Relaxed point defects in LiGa2HgZnNaS6 (C2)

Each is one defect in a periodic cell, named by the atoms that it adds and removes. Nearby atoms may have rearranged, and its site needn't be the most stable one. Unless it was free, the lattice is the bulk crystal's, which may come from another functional.

One S vacancy (Ga8Hg4Li4Na4S23Zn4, charge +2), relaxed in r2SCAN:
47
Lattice="-2.9213 -8.0559 5.625 2.9213 -8.0559 -5.625 11.6087 0 0.001" pbc="T T T"
S 7.082 -8.183 -4.303
S 12.944 -8.264 -4.238
Na 3.039 -9.855 -2.973
Na 8.751 -9.807 -3.001
Ga 11.622 -7.089 -2.863
Hg 5.841 -11.914 -2.756
Ga 5.857 -7.004 -2.816
Hg 11.675 -12.013 -2.663
S 7.211 -5.654 -1.572
S 10.344 -8.296 -1.486
S 4.455 -8.135 -1.498
S 4.271 -13.554 -1.414
S 1.331 -5.765 -1.42
S 9.873 -13.611 -1.346
S 10.292 -2.88 -1.222
S 1.522 -10.913 -1.043
S 7.243 -10.802 -1.031
Li 9.01 -6.839 -0.194
Ga 0.09 -4.283 -0.119
Li 5.803 -14.999 -0.031
Li 11.48 -14.893 0.014
Ga 2.987 -12.289 0.023
Ga 8.607 -12.303 0.027
Zn 5.719 -9.296 0.006
Zn 8.759 -1.598 0.027
Zn 0.048 -9.396 0.059
Li 2.887 -7.097 0.101
Zn 2.469 -0.909 0.083
Ga 6.39 -5.408 0.514
S 1.752 -2.973 0.799
S 10.071 -10.901 1.109
S 7.292 -3.349 1.062
S 4.312 -10.83 1.211
S 6.976 -7.65 1.328
S 7.4 -13.71 1.408
S 1.679 -13.603 1.447
S 10.432 -5.48 1.363
S 4.358 -5.667 1.546
S 1.314 -8.26 1.612
Hg -0.37 -12.583 2.444
Na 8.576 -9.363 2.64
Hg 5.917 -12.04 2.689
Ga 0.046 -6.825 2.787
Ga 5.56 -6.96 3.066
Na 2.615 -10.057 3.168
S -1.489 -7.854 4.097
S 4.411 -8.402 4.305

One S vacancy (Ga8Hg4Li4Na4S23Zn4, charge -2), relaxed in r2SCAN:
47
Lattice="-2.9213 -8.0559 5.625 2.9213 -8.0559 -5.625 11.6087 0 0.001" pbc="T T T"
S 7.016 -8.312 -4.426
S 12.946 -8.11 -4.257
Na 8.73 -9.679 -2.934
Ga 5.89 -7.014 -2.918
Hg 11.624 -11.978 -2.783
Na 2.893 -9.649 -2.833
Ga 11.668 -6.95 -2.804
Hg 8.719 -4.207 -2.79
Hg 3.147 -3.209 -1.859
S 9.922 -13.649 -1.513
S 4.56 -8.172 -1.479
S 10.394 -8.246 -1.451
S 7.33 -5.904 -1.506
S 4.206 -13.665 -1.415
S 1.337 -5.599 -1.437
S 7.229 -10.989 -1.161
S 10.211 -2.94 -1.156
S 1.537 -11.002 -1.052
Ga 5.733 -4.25 -0.453
Li 5.806 -15.06 -0.059
Ga 11.605 -4.381 -0.055
Zn 2.515 -1.294 -0.125
Ga 8.7 -12.351 -0.047
Zn 5.795 -9.471 -0.02
Li 8.789 -7.08 0.017
Li 2.848 -7.024 -0.002
Zn 8.719 -1.443 0.019
Li 11.524 -14.646 0.144
Ga 2.938 -12.409 0.086
Zn 11.549 -9.576 0.078
S 7.311 -3.028 1.026
S 10.223 -11.197 1.095
S 1.415 -2.994 1.118
S 4.363 -10.966 1.168
S 4.499 -5.709 1.316
S 7.41 -13.715 1.362
S 7.103 -8.228 1.421
S 10.302 -5.606 1.393
S 1.233 -8.249 1.533
S 1.669 -13.532 1.591
Hg 3.017 -4.24 2.724
Na 8.84 -9.714 2.755
Ga 5.742 -7.011 2.756
Ga -0.06 -6.925 2.822
Na 2.735 -9.907 3.047
S 4.479 -8.248 4.176
S -1.573 -7.857 4.212

One S vacancy (Ga8Hg4Li4Na4S23Zn4, charge +1, atomic moments summing to 0.6 μB), relaxed in r2SCAN:
47
Lattice="-2.9213 -8.0559 5.625 2.9213 -8.0559 -5.625 11.6087 0 0.001" pbc="T T T"
S 7.068 -8.254 -4.341
S 12.927 -8.243 -4.28
Na 8.758 -9.826 -3.008
Na 2.983 -9.775 -2.932
Ga 5.845 -6.995 -2.898
Ga 11.651 -7.039 -2.874
Hg 5.837 -11.92 -2.76
Hg 11.681 -12.046 -2.686
Hg 2.955 -3.881 -2.586
S 7.27 -5.735 -1.598
S 10.38 -8.317 -1.535
S 4.478 -8.109 -1.506
S 1.322 -5.709 -1.462
S 4.27 -13.586 -1.432
S 9.862 -13.62 -1.368
S 10.267 -2.904 -1.216
S 1.52 -10.949 -1.052
S 7.255 -10.828 -1.039
Li 9.026 -6.929 -0.209
Ga 11.664 -4.35 -0.131
Li 5.793 -15.037 -0.045
Ga 2.976 -12.346 0.032
Zn 5.727 -9.314 -0.025
Li 2.823 -7.053 0.034
Zn 8.745 -1.587 0.004
Zn 2.458 -1.007 0.039
Li 11.496 -14.79 0.09
Ga 8.653 -12.304 0.06
Zn -0.007 -9.459 0.066
Ga 6.392 -5.433 0.463
S 1.625 -2.98 0.883
S 7.284 -3.372 1.036
S 10.09 -10.937 1.143
S 4.312 -10.84 1.175
S 6.977 -7.673 1.324
S 7.384 -13.714 1.382
S 10.384 -5.533 1.358
S 1.67 -13.576 1.463
S 4.354 -5.667 1.507
S 1.292 -8.262 1.574
Hg 5.896 -12.043 2.677
Na 8.594 -9.392 2.651
Ga 0.03 -6.858 2.782
Ga 5.552 -6.957 3.04
Na 2.573 -10.088 3.138
S -1.507 -7.844 4.126
S 4.398 -8.413 4.26

One S vacancy (Ga8Hg4Li4Na4S23Zn4, charge -1, atomic moments summing to 0.6 μB), relaxed in r2SCAN:
47
Lattice="-2.9213 -8.0559 5.625 2.9213 -8.0559 -5.625 11.6087 0 0.001" pbc="T T T"
S 7.044 -8.261 -4.385
S 12.903 -8.148 -4.253
Na 2.922 -9.664 -2.88
Na 8.725 -9.648 -2.893
Ga 5.836 -6.981 -2.93
Hg 8.733 -4.124 -2.858
Ga 11.656 -6.952 -2.798
Hg 3.471 -3.468 -1.689
S 9.941 -13.653 -1.483
S 4.544 -8.158 -1.488
S 7.241 -5.78 -1.505
S 1.34 -5.581 -1.452
S 4.189 -13.659 -1.43
S 10.362 -8.2 -1.427
S 1.488 -10.99 -1.132
S 7.266 -10.979 -1.122
S 10.188 -2.944 -1.144
Ga 5.78 -4.42 -0.221
Li 5.802 -15.016 -0.057
Ga 11.611 -4.377 -0.066
Zn 2.574 -1.274 -0.074
Ga 2.882 -12.391 0.032
Ga 8.736 -12.338 0.018
Zn 5.788 -9.452 -0.033
Li 2.822 -7.036 -0.032
Li 8.756 -7.021 0.004
Zn 8.7 -1.436 -0.023
Li 11.539 -14.75 0.117
Zn 11.528 -9.581 0.058
S 7.217 -3.013 0.996
S 4.328 -10.957 1.115
S 1.481 -3.003 1.068
S 10.273 -11.201 1.153
S 4.479 -5.699 1.343
S 7.405 -13.701 1.382
S 7.094 -8.193 1.401
S 10.3 -5.599 1.384
S 1.621 -13.536 1.541
S 1.233 -8.245 1.491
Na 8.783 -9.736 2.717
Ga 5.771 -7.006 2.777
Ga -0.043 -6.936 2.795
Hg 2.991 -4.168 2.802
Hg 8.661 -4.033 2.805
Na 2.759 -9.848 2.984
S 4.466 -8.217 4.169
S -1.515 -7.961 4.171

One Na vacancy (Ga8Hg4Li4Na3S24Zn4, charge -1), loosely relaxed in r2SCAN:
47
Lattice="-2.9213 -8.0559 5.625 2.9213 -8.0559 -5.625 11.6087 0 0.001" pbc="T T T"
S 7.102 -8.14 -4.243
S 13.012 -8.279 -4.063
Hg 11.729 -12.053 -2.774
Na 8.712 -9.641 -2.817
Ga 5.753 -7.012 -2.833
Ga 11.687 -7.01 -2.799
Hg 2.92 -4.112 -2.811
Hg 8.722 -4.116 -2.81
S 4.428 -8.29 -1.578
S 4.203 -13.675 -1.419
S 10.046 -13.674 -1.437
S 10.336 -8.145 -1.396
S 1.323 -5.593 -1.378
S 7.051 -5.632 -1.436
S 1.638 -10.852 -1.228
S 7.257 -11.024 -1.104
S 10.172 -2.945 -1.116
S 4.315 -2.952 -1.047
Zn 0.09 -9.485 -0.067
Zn 5.732 -9.433 -0.072
Li 2.932 -7.034 -0.072
Li 5.817 -14.98 -0.001
Ga 8.728 -12.403 -0.025
Ga 2.886 -12.341 -0.045
Li 8.698 -6.926 -0.02
Ga 0.022 -4.287 0.042
Ga 5.785 -4.348 0.024
Li -0.027 -15.084 0.053
Zn 2.812 -1.429 0.065
Zn 8.782 -1.378 0.07
S 10.204 -11.015 1.049
S 4.35 -11.004 1.115
S 7.262 -2.976 1.107
S 1.271 -2.802 1.23
S 1.587 -13.654 1.37
S 7.462 -13.693 1.427
S 1.309 -8.173 1.428
S 7.044 -8.144 1.358
S 4.465 -5.622 1.43
S 10.313 -5.628 1.411
Na 8.683 -9.657 2.734
Ga -0.004 -6.978 2.811
Ga 5.799 -6.956 2.808
Hg 2.801 -3.992 2.772
Na 2.909 -9.658 2.881
S -1.321 -8.176 4.187
S 4.553 -8.149 4.256

One Li vacancy (Ga8Hg4Li3Na4S24Zn4, charge -1), relaxed in r2SCAN:
47
Lattice="-2.9213 -8.0559 5.625 2.9213 -8.0559 -5.625 11.6087 0 0.001" pbc="T T T"
S 7.13 -8.162 -4.213
S 12.87 -8.11 -4.213
Na 2.889 -9.601 -2.867
Hg 2.969 -4.176 -2.877
Na 8.731 -9.664 -2.813
Ga 11.589 -6.994 -2.806
Ga 5.818 -6.948 -2.842
Hg 8.728 -4.069 -2.808
S 4.229 -13.665 -1.429
S 9.998 -13.725 -1.374
S 4.532 -8.148 -1.43
S 10.292 -8.148 -1.374
S 1.282 -5.606 -1.43
S 7.11 -5.614 -1.418
S 1.474 -10.997 -1.119
S 7.27 -10.998 -1.088
S 4.351 -2.97 -1.109
S 10.159 -2.928 -1.085
Li 5.804 -14.998 -0.008
Ga 2.89 -12.413 -0.001
Ga 8.718 -12.413 -0.001
Zn 5.801 -9.45 0
Zn 11.604 -9.485 -0.002
Li 2.907 -6.925 -0.043
Li 8.697 -6.924 0.023
Ga 0 -4.325 -0.002
Ga 5.804 -4.332 0.002
Zn 2.904 -1.371 -0.041
Zn 8.697 -1.378 0.047
S 4.345 -11.01 1.09
S 10.141 -11.007 1.122
S 7.267 -2.986 1.117
S 1.456 -2.937 1.088
S 1.605 -13.724 1.367
S 7.376 -13.667 1.422
S 1.318 -8.148 1.36
S 7.078 -8.144 1.419
S 4.494 -5.621 1.412
S 10.325 -5.613 1.421
Na 2.876 -9.665 2.799
Ga 0.023 -6.996 2.796
Ga 5.787 -6.953 2.836
Hg 2.893 -4.07 2.816
Na 8.717 -9.6 2.856
Hg 8.656 -4.189 2.893
S 4.478 -8.17 4.206
S -1.259 -8.111 4.202

One Hg vacancy (Ga8Hg3Li4Na4S24Zn4, charge -2), relaxed in r2SCAN:
47
Lattice="-2.9213 -8.0559 5.625 2.9213 -8.0559 -5.625 11.6087 0 0.001" pbc="T T T"
S 7.105 -8.141 -4.217
S 12.886 -8.097 -4.215
Ga 5.801 -6.882 -2.864
Na 2.909 -9.573 -2.819
Na 8.714 -9.631 -2.813
Ga 11.634 -6.879 -2.763
Hg 8.72 -4.093 -2.807
S 1.312 -5.474 -1.516
S 4.203 -13.687 -1.425
S 9.98 -13.694 -1.429
S 4.544 -8.101 -1.419
S 10.33 -8.144 -1.417
S 7.129 -5.606 -1.381
S 1.513 -10.989 -1.117
S 7.239 -11.008 -1.139
S 4.251 -3.097 -1.124
S 10.155 -2.924 -1.083
Li 2.842 -6.839 -0.093
Li 5.804 -15.021 -0.019
Ga 2.888 -12.43 0.042
Ga 8.74 -12.315 0.019
Zn 11.519 -9.547 0.035
Zn 5.81 -9.448 -0.027
Li 8.705 -6.967 0.005
Ga 11.623 -4.371 -0.043
Ga 5.767 -4.258 -0.021
Zn 2.994 -1.489 -0.041
Zn 8.696 -1.392 0.024
Li 0.055 -14.894 0.082
S 10.259 -11.153 1.117
S 4.362 -10.989 1.083
S 7.273 -2.955 1.139
S 1.396 -2.936 1.115
S 7.38 -13.664 1.379
S 7.12 -8.215 1.442
S 1.272 -8.149 1.367
S 4.529 -5.643 1.422
S 10.305 -5.633 1.416
S 1.59 -13.54 1.51
Na 2.762 -9.777 2.82
Na 8.82 -9.772 2.791
Ga -0.011 -6.999 2.808
Ga 5.795 -7.004 2.81
Hg 2.876 -4.109 2.763
Hg 8.72 -4.109 2.863
S -1.292 -8.153 4.247
S 4.467 -8.218 4.172

One Hg vacancy (Ga8Hg3Li4Na4S24Zn4, charge -1, atomic moments summing to 0.7 μB), relaxed in r2SCAN:
47
Lattice="-2.9213 -8.0559 5.625 2.9213 -8.0559 -5.625 11.6087 0 0.001" pbc="T T T"
S 7.065 -8.097 -4.241
S 12.883 -8.096 -4.219
Na 2.91 -9.563 -2.818
Na 8.69 -9.596 -2.835
Ga 5.789 -6.864 -2.826
Ga 11.638 -6.89 -2.766
Hg 8.714 -4.067 -2.803
S 1.312 -5.476 -1.509
S 4.208 -13.691 -1.419
S 9.994 -13.715 -1.429
S 10.333 -8.156 -1.405
S 4.55 -8.11 -1.409
S 7.133 -5.599 -1.381
S 1.508 -10.994 -1.13
S 7.265 -11.006 -1.138
S 4.258 -3.096 -1.12
S 10.151 -2.928 -1.071
Li 2.879 -6.833 -0.093
Li 5.822 -15.018 -0.027
Ga 2.896 -12.42 0.031
Ga 8.72 -12.376 -0.005
Zn 5.822 -9.466 -0.024
Zn 11.57 -9.548 0.019
Li 8.708 -6.963 0.009
Ga 11.621 -4.362 -0.026
Ga 5.78 -4.264 -0.008
Zn 2.97 -1.51 -0.03
Zn 8.689 -1.392 0.027
Li 0.053 -14.918 0.077
S 10.221 -11.126 1.097
S 4.359 -10.985 1.081
S 1.401 -2.938 1.134
S 7.26 -2.941 1.144
S 1.276 -8.128 1.349
S 7.373 -13.669 1.397
S 7.127 -8.217 1.43
S 4.536 -5.645 1.421
S 10.305 -5.636 1.419
S 1.577 -13.538 1.492
Na 2.754 -9.767 2.804
Na 8.806 -9.756 2.83
Ga -0.007 -6.994 2.812
Ga 5.796 -7.021 2.808
Hg 2.886 -4.135 2.769
Hg 8.71 -4.119 2.849
S 4.465 -8.226 4.165
S -1.28 -8.154 4.25

One Zn vacancy (Ga8Hg4Li4Na4S24Zn3, charge -2), relaxed in r2SCAN:
47
Lattice="-2.9213 -8.0559 5.625 2.9213 -8.0559 -5.625 11.6087 0 0.001" pbc="T T T"
S 7.105 -8.21 -4.195
S 12.897 -8.126 -4.215
Na 8.796 -9.629 -2.761
Ga 5.818 -6.983 -2.808
Ga 11.533 -6.991 -2.782
Hg 8.759 -4.115 -2.809
Hg 11.726 -12.047 -2.662
Na 2.814 -9.667 -2.728
S 1.295 -5.576 -1.459
S 4.25 -13.71 -1.37
S 9.969 -13.686 -1.447
S 4.518 -8.16 -1.405
S 10.281 -8.055 -1.393
S 7.103 -5.614 -1.405
S 7.244 -11.008 -1.133
S 4.322 -2.974 -1.12
S 10.21 -2.924 -1.126
S 1.471 -10.999 -0.918
Li 5.799 -15.078 -0.011
Li 11.605 -14.973 -0.006
Ga 2.927 -12.408 -0.02
Ga 8.671 -12.413 0.023
Zn 5.8 -9.491 0
Li 2.852 -6.921 0
Li 8.752 -6.921 -0.011
Ga 11.604 -4.366 0.001
Ga 5.801 -4.317 0
Zn 2.88 -1.419 -0.01
Zn 8.725 -1.42 0.01
S 10.134 -11.014 0.925
S 4.363 -11.012 1.138
S 7.286 -2.978 1.121
S 1.4 -2.93 1.126
S 1.63 -13.69 1.443
S 7.346 -13.718 1.364
S 7.09 -8.159 1.396
S 1.32 -8.047 1.383
S 4.501 -5.619 1.402
S 10.301 -5.573 1.457
Hg -0.122 -12.055 2.677
Na 8.79 -9.665 2.723
Na 2.797 -9.625 2.75
Ga 0.069 -6.987 2.774
Ga 5.789 -6.987 2.804
Hg 2.854 -4.114 2.816
S 4.501 -8.218 4.186
S -1.29 -8.127 4.209

One Zn vacancy (Ga8Hg4Li4Na4S24Zn3, charge -1, atomic moments summing to 0.6 μB), relaxed in r2SCAN:
47
Lattice="-2.9213 -8.0559 5.625 2.9213 -8.0559 -5.625 11.6087 0 0.001" pbc="T T T"
S 12.85 -8.142 -4.197
S 7.189 -8.256 -4.109
Ga 5.839 -7.019 -2.785
Hg 8.714 -4.056 -2.773
Na 2.799 -9.694 -2.74
Ga 11.647 -6.913 -2.717
Hg 11.594 -12.011 -2.594
Na 8.933 -9.573 -2.52
S 4.28 -13.778 -1.467
S 1.337 -5.448 -1.465
S 9.932 -13.756 -1.426
S 4.513 -8.193 -1.403
S 7.123 -5.633 -1.379
S 4.395 -2.932 -1.175
S 7.257 -11.065 -1.096
S 10.593 -8.032 -1.091
S 10.172 -2.864 -1.109
S 1.489 -11.06 -0.92
Ga 2.949 -12.498 -0.07
Li 2.851 -6.876 -0.096
Li 5.802 -15.127 -0.006
Li 11.607 -15.036 -0.007
Zn 5.802 -9.527 0
Ga -0.002 -4.269 0.002
Ga 5.803 -4.316 0.001
Zn 2.975 -1.398 -0.006
Zn 8.631 -1.397 0.007
Ga 8.647 -12.504 0.072
Li 8.753 -6.874 0.088
S 10.118 -11.074 0.917
S 4.347 -11.065 1.1
S 1.002 -8.034 1.076
S 1.442 -2.872 1.113
S 7.218 -2.938 1.174
S 1.665 -13.756 1.422
S 7.094 -8.189 1.394
S 4.481 -5.635 1.374
S 7.315 -13.777 1.47
S 10.265 -5.45 1.468
Na 2.662 -9.57 2.51
Hg 0.009 -12.002 2.607
Na 8.804 -9.694 2.725
Ga -0.043 -6.917 2.713
Ga 5.765 -7.023 2.78
Hg 2.89 -4.068 2.784
S 4.416 -8.265 4.1
S -1.244 -8.15 4.189

One Ga vacancy (Ga7Hg4Li4Na4S24Zn4, charge -3), loosely relaxed in r2SCAN:
47
Lattice="-2.9213 -8.0559 5.625 2.9213 -8.0559 -5.625 11.6087 0 0.001" pbc="T T T"
S 12.887 -8.183 -4.285
S 7.176 -8.075 -4.211
Na 2.931 -9.758 -2.977
Hg 5.781 -11.815 -2.85
Na 8.695 -9.647 -2.792
Ga 11.715 -6.967 -2.8
Ga 5.837 -6.934 -2.809
Hg 2.818 -4.271 -2.602
S 4.197 -13.646 -1.458
S 4.519 -8.193 -1.469
S 10.002 -13.653 -1.415
S 10.351 -8.194 -1.44
S 1.284 -5.701 -1.402
S 7.113 -5.609 -1.418
S 1.439 -11.009 -1.145
S 4.436 -2.93 -1.135
S 7.289 -11.003 -1.045
S 10.096 -2.985 -0.975
Ga 2.872 -12.416 -0.068
Zn 8.686 -1.431 -0.122
Li 11.61 -15.029 -0.006
Li 5.803 -14.878 -0.007
Zn 11.604 -9.488 0.006
Zn 5.8 -9.437 0
Li 2.83 -6.942 -0.048
Li 8.767 -6.944 0.032
Ga 5.812 -4.341 0.006
Ga 8.736 -12.412 0.068
Zn 2.927 -1.438 0.115
S 4.332 -11.022 1.042
S 1.528 -3.003 0.972
S 7.199 -2.94 1.14
S 10.18 -11.026 1.154
S 1.604 -13.655 1.416
S 7.415 -13.656 1.45
S 1.257 -8.189 1.438
S 10.307 -5.713 1.399
S 4.495 -5.611 1.412
S 7.085 -8.19 1.459
Hg 8.814 -4.268 2.639
Na 2.923 -9.648 2.772
Ga -0.105 -6.958 2.798
Ga 5.772 -6.931 2.804
Hg 5.85 -11.83 2.851
Na 8.681 -9.747 2.96
S 4.432 -8.074 4.202
S -1.272 -8.186 4.28

One Ga vacancy (Ga7Hg4Li4Na4S24Zn4, charge -2, atomic moments summing to 0.7 μB), loosely relaxed in r2SCAN:
47
Lattice="-2.9213 -8.0559 5.625 2.9213 -8.0559 -5.625 11.6087 0 0.001" pbc="T T T"
S 12.898 -8.163 -4.26
S 7.174 -8.08 -4.237
Na 2.95 -9.798 -3.017
Hg 5.83 -11.852 -2.888
Na 8.716 -9.629 -2.813
Ga 5.833 -6.955 -2.828
Ga 11.692 -6.939 -2.79
Hg 2.842 -4.27 -2.71
S 4.197 -13.611 -1.473
S 4.522 -8.218 -1.489
S 10 -13.66 -1.395
S 10.346 -8.166 -1.434
S 1.339 -5.689 -1.404
S 7.103 -5.631 -1.421
S 1.453 -10.974 -1.135
S 7.288 -10.987 -1.068
S 4.408 -2.956 -1.134
S 10.051 -3.056 -0.898
Ga 2.887 -12.386 -0.06
Zn 8.679 -1.42 -0.075
Li 11.611 -15.017 -0.008
Li 5.807 -14.857 -0.01
Zn 11.604 -9.459 0.007
Zn 5.805 -9.44 0.002
Li 2.865 -6.963 -0.037
Li 8.738 -6.967 0.016
Ga 5.806 -4.346 0.001
Ga 8.722 -12.388 0.062
Zn 2.931 -1.413 0.072
S 1.566 -3.055 0.902
S 4.332 -10.998 1.073
S 10.168 -10.996 1.143
S 7.217 -2.964 1.135
S 1.612 -13.666 1.391
S 1.264 -8.158 1.429
S 10.25 -5.693 1.402
S 4.507 -5.63 1.416
S 7.413 -13.622 1.469
S 7.095 -8.213 1.481
Hg 8.784 -4.254 2.741
Na 2.896 -9.626 2.803
Ga 5.784 -6.95 2.821
Ga -0.079 -6.929 2.785
Hg 5.789 -11.877 2.896
Na 8.658 -9.803 3
S -1.287 -8.169 4.244
S 4.446 -8.082 4.226

One interstitial S atom (Ga8Hg4Li4Na4S25Zn4, charge -2), relaxed in r2SCAN:
49
Lattice="-2.9213 -8.0559 5.625 2.9213 -8.0559 -5.625 11.6087 0 0.001" pbc="T T T"
S 7.14 -8.102 -4.288
S 12.913 -8.133 -4.104
Ga 5.803 -6.895 -2.981
Na 8.689 -9.601 -2.812
Ga 11.661 -6.864 -2.75
Na 2.917 -9.659 -2.704
S 7.135 -5.45 -1.756
S 4.221 -13.746 -1.531
S 4.584 -8.034 -1.456
S 1.417 -5.505 -1.457
S 10.381 -8.155 -1.423
S 1.261 -11.184 -1.336
S 9.844 -13.696 -1.147
S 7.262 -10.99 -1.088
S 4.526 -3.032 -1.073
S 10.349 -2.74 -0.978
Li 9.034 -6.521 -0.363
Ga 2.679 -12.594 -0.244
Zn 5.553 -9.659 -0.173
Zn 3.09 -1.423 -0.172
Li 11.537 -15.126 -0.052
Zn 11.635 -9.579 -0.083
Li 2.866 -6.955 -0.064
Ga 0.217 -4.159 -0.005
Zn 8.671 -1.348 0.09
Li 5.751 -14.752 0.159
Ga 8.638 -12.356 0.167
Ga 6.118 -4.783 0.232
S 4.012 -11.186 0.786
S 7.159 -2.909 1.066
S 1.581 -2.738 1.133
S 10.104 -10.897 1.172
S 1.428 -13.762 1.286
S 1.417 -8.361 1.317
S 10.635 -5.541 1.299
S 7.486 -6.443 1.41
S 4.329 -5.709 1.452
S 7.333 -13.515 1.643
S 6.085 -9.172 1.977
Na 8.594 -9.243 2.594
Ga 0.139 -7.047 2.621
Hg 8.483 -4.36 2.706
Hg 0.143 -11.889 2.793
Hg 5.779 -11.672 2.805
Hg 2.894 -4.074 2.794
Na 3.181 -9.684 2.858
Ga 5.677 -7.014 2.907
S -1.191 -8.149 4.083
S 4.344 -7.979 4.534

One interstitial S atom (Ga8Hg4Li4Na4S25Zn4, charge -1, atomic moments summing to 0.7 μB), relaxed in r2SCAN:
49
Lattice="-2.9213 -8.0559 5.625 2.9213 -8.0559 -5.625 11.6087 0 0.001" pbc="T T T"
S 7.176 -8.087 -4.212
S 12.914 -8.119 -4.168
Ga 5.793 -6.931 -2.892
Na 2.853 -9.744 -2.822
Na 8.775 -9.625 -2.823
Ga 11.654 -6.868 -2.803
S 4.223 -13.716 -1.515
S 4.46 -8.112 -1.52
S 1.406 -5.521 -1.467
S 7.068 -5.533 -1.543
S 10.383 -8.111 -1.439
S 1.284 -11.175 -1.27
S 7.234 -10.95 -1.16
S 4.466 -2.879 -1.201
S 9.834 -13.567 -1.143
S 10.226 -2.826 -1.021
Zn 5.534 -9.651 -0.25
Ga 2.713 -12.558 -0.179
Li 8.903 -6.646 -0.239
Li 11.523 -15.042 -0.085
Zn 11.635 -9.519 -0.085
Li 2.898 -6.939 -0.062
Zn 3.058 -1.337 -0.075
Ga 5.801 -4.339 -0.036
Ga 0.165 -4.189 -0.049
Li 5.768 -14.772 0.125
Zn 8.653 -1.347 0.074
Ga 8.615 -12.227 0.157
S 4.094 -11.18 0.895
S 7.241 -2.987 1.087
S 1.583 -2.811 1.076
S 10.091 -10.811 1.181
S 1.471 -13.763 1.333
S 1.392 -8.274 1.315
S 10.572 -5.554 1.296
S 4.497 -5.664 1.369
S 7.352 -13.511 1.577
S 6.194 -9.092 1.826
S 7.803 -6.97 1.827
Hg 0.065 -12.028 2.713
Ga 0.103 -7.027 2.667
Hg 8.547 -4.495 2.709
Hg 5.748 -11.814 2.79
Na 3.186 -9.554 2.77
Na 8.629 -9.373 2.81
Hg 2.922 -4.143 2.756
Ga 5.767 -6.937 2.914
S -1.176 -8.104 4.176
S 4.406 -7.959 4.458

One interstitial Hg atom (Ga8Hg5Li4Na4S24Zn4, charge +2), relaxed in r2SCAN:
49
Lattice="-2.9213 -8.0559 5.625 2.9213 -8.0559 -5.625 11.6087 0 0.001" pbc="T T T"
S 7.235 -8.139 -4.196
S 13.019 -8.138 -4.237
Ga 11.698 -6.989 -2.881
Na 2.928 -9.678 -2.838
Na 8.794 -9.685 -2.829
Ga 5.946 -6.938 -2.833
Hg 8.807 -4.075 -2.786
Hg 11.568 -12.12 -2.747
Hg 5.836 -12.032 -2.728
S 4.694 -8.299 -1.491
S 4.359 -13.695 -1.382
S 10.108 -13.732 -1.388
S 10.452 -8.224 -1.411
S 1.352 -5.564 -1.429
S 7.184 -5.618 -1.405
S 1.581 -11.096 -1.126
S 7.403 -11.025 -1.071
S 4.441 -2.943 -1.051
S 10.254 -2.891 -1.116
Li 0.111 -15.024 -0.01
Li 5.918 -15.023 0.021
Ga 3.019 -12.453 0.028
Ga 8.785 -12.479 0.019
Zn 0.06 -9.722 -0.047
Hg 3.154 -7.067 0.049
Li 0.095 -6.971 0.013
Li 8.733 -6.942 0
Ga 5.918 -4.319 -0.004
Ga 0.094 -4.18 0.025
Zn 8.799 -1.375 -0.008
Zn 3.02 -1.347 0.023
Zn 5.953 -9.559 0.062
S 10.21 -11.076 1.15
S 4.429 -11.029 1.112
S 1.571 -2.88 1.121
S 7.367 -2.945 1.087
S 1.682 -13.715 1.416
S 7.453 -13.696 1.442
S 7.155 -8.133 1.391
S 10.461 -5.575 1.438
S 1.322 -8.278 1.46
S 4.63 -5.533 1.511
Hg 0.228 -12.053 2.761
Na 8.778 -9.607 2.782
Ga 5.891 -7.013 2.847
Na 3.023 -9.719 2.868
Ga 0.089 -6.917 2.911
S -1.201 -8.163 4.209
S 4.565 -8.153 4.223

One interstitial Hg atom (Ga8Hg5Li4Na4S24Zn4, charge +1, atomic moments summing to 0.7 μB), relaxed in r2SCAN:
49
Lattice="-2.9213 -8.0559 5.625 2.9213 -8.0559 -5.625 11.6087 0 0.001" pbc="T T T"
S 7.332 -8.115 -4.301
S 12.988 -8.104 -4.2
Ga 6.06 -6.965 -2.873
Ga 11.627 -6.959 -2.871
Hg 11.578 -12.121 -2.763
Na 8.775 -9.666 -2.807
Na 2.912 -9.633 -2.789
Hg 3.143 -4.051 -2.805
Hg 8.803 -4.055 -2.795
S 4.907 -8.434 -1.635
S 1.226 -5.492 -1.485
S 4.302 -13.675 -1.42
S 10.154 -13.748 -1.375
S 10.428 -8.207 -1.374
S 7.228 -5.602 -1.402
S 1.546 -11.071 -1.1
S 7.412 -11.091 -1.1
S 10.22 -2.834 -1.124
S 4.461 -2.923 -1.047
Li 5.924 -14.98 -0.09
Ga 8.778 -12.52 0.004
Ga 3.02 -12.416 0.022
Zn 11.601 -9.732 0.012
Zn 6.029 -9.571 0.038
Hg 3.141 -7.234 -0.039
Li 8.757 -6.928 0.01
Ga 5.942 -4.298 0.013
Ga 0.046 -4.154 0.005
Zn 3.011 -1.353 0.038
Zn 8.792 -1.324 -0.008
Li 0.09 -14.959 0.108
Li 0.181 -6.991 0.051
S 4.444 -10.993 1.091
S 1.527 -2.867 1.126
S 7.377 -2.895 1.099
S 10.19 -11.159 1.164
S 7.391 -13.711 1.402
S 7.22 -8.163 1.401
S 10.425 -5.577 1.425
S 1.744 -13.696 1.453
S 4.711 -5.518 1.51
S 1.108 -8.4 1.618
Na 3.026 -9.677 2.84
Na 8.852 -9.627 2.806
Ga 5.945 -6.988 2.816
Hg 2.942 -4.046 2.812
Ga -0.022 -6.953 2.965
S 4.591 -8.12 4.182
S -1.305 -8.122 4.345
